Relaxed crystal structures

Sn4As2Se (R-3m), relaxed in r2SCAN+rVV10:
{"group": "R-3m", "cell": {"a": 4.181, "c": 35.605}, "sites": [["Sn", "6c", 0, 0, 0.1364], ["Sn", "6c", 0, 0, 0.285], ["Se", "3a", 0, 0, 0], ["As", "6c", 0, 0, 0.4298]]}

SnSb6 (R-3m), relaxed in r2SCAN+rVV10:
{"group": "R-3m", "cell": {"a": 4.353, "c": 36.853}, "sites": [["Sb", "6c", 0, 0, 0.1422], ["Sb", "6c", 0, 0, 0.2868], ["Sn", "3a", 0, 0, 0], ["Sb", "6c", 0, 0, 0.4287]]}

Ca4N2Cl (R-3m), relaxed in r2SCAN+rVV10:
{"group": "R-3m", "cell": {"a": 3.609, "c": 38.945}, "sites": [["Ca", "6c", 0, 0, 0.1161], ["Ca", "6c", 0, 0, 0.2806], ["Cl", "3a", 0, 0, 0], ["N", "6c", 0, 0, 0.4175]]}

Ca4N2Cl (R-3m), relaxed in r2SCAN:
{"group": "R-3m", "cell": {"a": 3.622, "c": 39.174}, "sites": [["Ca", "6c", 0, 0, 0.1159], ["Ca", "6c", 0, 0, 0.2805], ["Cl", "3a", 0, 0, 0], ["N", "6c", 0, 0, 0.4175]]}

Ca4P2I (R-3m), relaxed in r2SCAN+rVV10:
{"group": "R-3m", "cell": {"a": 4.243, "c": 42.891}, "sites": [["Ca", "6c", 0, 0, 0.1198], ["Ca", "6c", 0, 0, 0.28], ["I", "3a", 0, 0, 0], ["P", "6c", 0, 0, 0.4198]]}

Ba4N2Cl (R-3m), relaxed in r2SCAN+rVV10:
{"group": "R-3m", "cell": {"a": 4.022, "c": 45.72}, "sites": [["Ba", "6c", 0, 0, 0.1158], ["Ba", "6c", 0, 0, 0.2824], ["Cl", "3a", 0, 0, 0], ["N", "6c", 0, 0, 0.417]]}

Ba4N2I (R-3m), relaxed in r2SCAN+rVV10:
{"group": "R-3m", "cell": {"a": 4.087, "c": 47.828}, "sites": [["Ba", "6c", 0, 0, 0.1184], ["Ba", "6c", 0, 0, 0.2763], ["I", "3a", 0, 0, 0], ["N", "6c", 0, 0, 0.4211]]}

Ba4N2I (P2/m), relaxed in r2SCAN+rVV10:
{"group": "P2/m", "cell": {"a": 7.18, "b": 4.048, "c": 8.489, "beta": 104.86}, "sites": [["Ba", "2m", 0.7204, 0, 0.1748], ["Ba", "2n", 0.2122, 0.5, 0.1813], ["N", "1a", 0, 0, 0], ["N", "1e", 0.5, 0.5, 0], ["I", "1g", 0.5, 0, 0.5]]}
